Relaxed crystal structures

BaAg2SiTe4 (I-42m), relaxed in HSEsol:
{"group": "I-42m", "cell": {"a": 7.477, "c": 8.892}, "sites": [["Ag", "4d", 0, 0.5, 0.25], ["Ba", "2a", 0, 0, 0], ["Si", "2b", 0, 0, 0.5], ["Te", "8i", 0.1939, 0.1939, 0.3412]]}

BaAl2Te4 (I422), relaxed in HSEsol:
{"group": "I422", "cell": {"a": 8.493, "c": 6.652}, "sites": [["Ba", "2a", 0, 0, 0], ["Al", "4c", 0, 0.5, 0], ["Te", "8j", 0.1682, 0.6682, 0.25]]}

BaAl2SiTe6 (P1), relaxed in HSEsol:
{"group": "P1", "cell": {"a": 6.888, "b": 7.207, "c": 7.044, "alpha": 97.38, "beta": 98.52, "gamma": 104.68}, "sites": [["Ba", "1a", 0, 0, 0], ["Si", "1a", 0.377, 0.5993, 0.8573], ["Al", "1a", 0.7895, 0.4541, 0.5613], ["Al", "1a", 0.5323, 0.8665, 0.421], ["Te", "1a", 0.1139, 0.3255, 0.6322], ["Te", "1a", 0.5604, 0.1839, 0.2819], ["Te", "1a", 0.2363, 0.6133, 0.1651], ["Te", "1a", 0.6989, 0.5004, 0.9074], ["Te", "1a", 0.8853, 0.798, 0.4667], ["Te", "1a", 0.4473, 0.932, 0.7701]]}

BaBeSi2Te6 (P1), relaxed in HSEsol:
{"group": "P1", "cell": {"a": 6.91, "b": 6.807, "c": 6.897, "alpha": 100.85, "beta": 100.78, "gamma": 98.52}, "sites": [["Ba", "1a", 0, 0, 0], ["Be", "1a", 0.421, 0.539, 0.8328], ["Si", "1a", 0.8469, 0.389, 0.5783], ["Si", "1a", 0.5586, 0.8096, 0.4191], ["Te", "1a", 0.1658, 0.2604, 0.6085], ["Te", "1a", 0.6096, 0.1311, 0.2859], ["Te", "1a", 0.2889, 0.5939, 0.1381], ["Te", "1a", 0.7487, 0.4463, 0.9075], ["Te", "1a", 0.903, 0.7216, 0.4687], ["Te", "1a", 0.4651, 0.8689, 0.7508]]}

BaSiB2Te6 (P1), relaxed in HSEsol:
{"group": "P1", "cell": {"a": 6.768, "b": 6.589, "c": 6.674, "alpha": 100.7, "beta": 102.04, "gamma": 98.67}, "sites": [["Ba", "1a", 0, 0, 0], ["Si", "1a", 0.4094, 0.5525, 0.8086], ["B", "1a", 0.815, 0.3957, 0.5402], ["B", "1a", 0.57, 0.8222, 0.3997], ["Te", "1a", 0.1121, 0.2685, 0.579], ["Te", "1a", 0.6066, 0.1269, 0.2852], ["Te", "1a", 0.3001, 0.6125, 0.1481], ["Te", "1a", 0.753, 0.4445, 0.8624], ["Te", "1a", 0.8656, 0.7055, 0.4449], ["Te", "1a", 0.4658, 0.8939, 0.701]]}

BaAg2Te2 (I4/mmm), relaxed in HSEsol:
{"group": "I4/mmm", "cell": {"a": 4.366, "c": 14.81}, "sites": [["Ba", "2a", 0, 0, 0], ["Ag", "4d", 0, 0.5, 0.25], ["Te", "4e", 0, 0, 0.3752]]}

BaHfTe3 (P63mc), relaxed in HSEsol:
{"group": "P6_3mc", "cell": {"a": 7.711, "c": 6.626}, "sites": [["Ba", "2b", "1/3", "2/3", 0.765], ["Hf", "2a", 0, 0, -0.0499], ["Te", "6c", 0.174, 0.826, 0.217]]}

BaGa2SiTe6 (P1), relaxed in HSEsol:
{"group": "P1", "cell": {"a": 6.884, "b": 7.159, "c": 7.019, "alpha": 98.17, "beta": 97.88, "gamma": 103.83}, "sites": [["Ba", "1a", 0, 0, 0], ["Si", "1a", 0.3899, 0.5925, 0.8504], ["Ga", "1a", 0.8083, 0.4454, 0.5555], ["Ga", "1a", 0.5447, 0.8589, 0.4148], ["Te", "1a", 0.133, 0.3152, 0.6261], ["Te", "1a", 0.587, 0.1761, 0.271], ["Te", "1a", 0.2478, 0.611, 0.1596], ["Te", "1a", 0.7135, 0.4944, 0.9032], ["Te", "1a", 0.8985, 0.7921, 0.4673], ["Te", "1a", 0.4527, 0.9255, 0.7642]]}

Li4BaTe3 (P4/mmm), relaxed in HSEsol:
{"group": "P4/mmm", "cell": {"a": 4.405, "c": 10.51}, "sites": [["Ba", "1a", 0, 0, 0], ["Te", "1b", 0, 0, 0.5], ["Te", "2h", 0.5, 0.5, 0.1842], ["Li", "4i", 0, 0.5, 0.3444]]}

Li4BaTe3 (P4/mmm), relaxed in PBEsol:
{"group": "P4/mmm", "cell": {"a": 4.407, "c": 10.501}, "sites": [["Ba", "1a", 0, 0, 0], ["Te", "1b", 0, 0, 0.5], ["Te", "2h", 0.5, 0.5, 0.1829], ["Li", "4i", 0, 0.5, 0.3438]]}

Li4BaCdTe4 (I-4m2), relaxed in PBEsol:
{"group": "I-4m2", "cell": {"a": 4.431, "c": 27.778}, "sites": [["Ba", "2a", 0, 0, 0], ["Cd", "2c", 0, 0.5, 0.25], ["Te", "4e", 0, 0, 0.1877], ["Te", "4e", 0, 0, 0.431], ["Li", "4f", 0, 0.5, 0.1276], ["Li", "4f", 0, 0.5, 0.8683]]}

BaMg2Cd2Te5 (P-4m2), relaxed in PBEsol:
{"group": "P-4m2", "cell": {"a": 4.427, "c": 17.415}, "sites": [["Ba", "1a", 0, 0, 0], ["Te", "2f", 0.5, 0.5, 0.1094], ["Mg", "2g", 0, 0.5, 0.2101], ["Te", "2e", 0, 0, 0.305], ["Cd", "2g", 0, 0.5, 0.5974], ["Te", "1c", 0.5, 0.5, 0.5]]}

NaLi3BaTe3 (Pmm2), relaxed in PBEsol:
{"group": "Pmm2", "cell": {"a": 4.49, "b": 4.486, "c": 10.832}, "sites": [["Ba", "1a", 0, 0, 0], ["Te", "1d", 0.5, 0.5, 0.1747], ["Li", "1b", 0, 0.5, 0.3284], ["Li", "1c", 0.5, 0, 0.3293], ["Te", "1a", 0, 0, 0.4755], ["Na", "1b", 0, 0.5, 0.648], ["Li", "1c", 0.5, 0, 0.6463], ["Te", "1d", 0.5, 0.5, 0.8231]]}

Li4RaBaTe4 (Cmmm), relaxed in HSEsol:
{"group": "Cmmm", "cell": {"a": 6.221, "b": 14.506, "c": 6.22}, "sites": [["Ba", "2a", 0, 0, 0], ["Ra", "2c", 0.5, 0, 0.5], ["Te", "4i", 0, 0.3649, 0], ["Te", "4j", 0, 0.1349, 0.5], ["Li", "8m", 0.25, 0.25, 0.2503]]}

Li2BaMg2Te4 (C222), relaxed in PBEsol:
{"group": "C222", "cell": {"a": 6.224, "b": 14.692, "c": 6.261}, "sites": [["Ba", "2a", 0, 0, 0], ["Te", "4g", 0, 0.3623, 0], ["Te", "4h", 0, 0.1321, 0.5], ["Li", "4k", 0.25, 0.25, 0.255], ["Mg", "4k", 0.25, 0.25, 0.739]]}

Na2Li2BaTe3 (P4mm), relaxed in HSEsol:
{"group": "P4mm", "cell": {"a": 4.561, "c": 11.036}, "sites": [["Ba", "1a", 0, 0, 0], ["Te", "1b", 0.5, 0.5, 0.1709], ["Li", "2c", 0.5, 0, 0.3197], ["Te", "1a", 0, 0, 0.4593], ["Na", "2c", 0.5, 0, 0.641], ["Te", "1b", 0.5, 0.5, 0.825]]}
